Relaxed point defects in Ni3Si2Be (P212121)

Each is one defect in a periodic cell, named by the atoms that it adds and removes. Nearby atoms may have rearranged, and its site needn't be the most stable one. Unless it was free, the lattice is the bulk crystal's, which may come from another functional.

One interstitial H atom (Be8HNi24Si16), relaxed in r2SCAN with the lattice free:
49
Lattice="-4.3539 -0.0068 -13.1008 -8.7147 4.354 -13.0962 17.4356 0.0198 26.1949" pbc="T T T"
Ni -9.361 2.803 -20.33
Be -9.381 3.702 -18.184
Si -7.195 2.881 -16.851
Ni -7.136 3.72 -14.673
Ni -5.848 1.537 -13.783
Si -4.894 3.649 -13.815
Ni -4.97 2.789 -11.587
Si -3.657 1.475 -10.264
Ni -2.783 3.694 -10.311
Si -5.021 3.642 -9.418
Be -2.85 2.827 -8.068
Si -1.516 0.64 -7.232
Ni -0.642 2.814 -7.23
Ni -2.825 3.726 -5.931
Be -0.664 3.716 -5.094
Ni -1.524 1.563 -5.041
Ni 0.654 0.665 -3.779
Si 1.534 2.894 -3.75
Si -1.472 0.706 -2.886
Ni -0.601 2.847 -2.862
Be 0.695 1.546 -1.573
Ni 1.6 3.732 -1.588
Ni 2.892 1.549 -0.687
Si 3.744 3.724 -0.69
H 1.972 0.321 -0.221
Ni 0.662 0.646 0.644
Si 1.573 2.853 0.64
Be 2.923 0.663 1.549
Ni 3.741 2.804 1.519
Si 5.052 1.474 2.832
Ni 5.934 3.704 2.772
Ni 2.823 1.522 3.729
Si 3.698 3.658 3.682
Ni 5.007 0.616 4.98
Be 5.867 2.835 5.024
Si 7.201 0.649 5.86
Si 5.019 1.544 7.173
Ni 5.896 3.734 7.165
Ni 7.194 1.577 8.051
Ni 9.373 0.676 9.313
Si 7.247 0.712 10.195
Ni 8.126 2.848 10.265
Be 9.439 1.523 11.563
Ni 9.374 0.627 13.729
Si 10.261 2.753 13.771
Be 11.584 0.663 14.575
Ni 11.537 1.529 16.815
Ni 13.728 0.627 18.075
Si 13.739 1.553 20.268
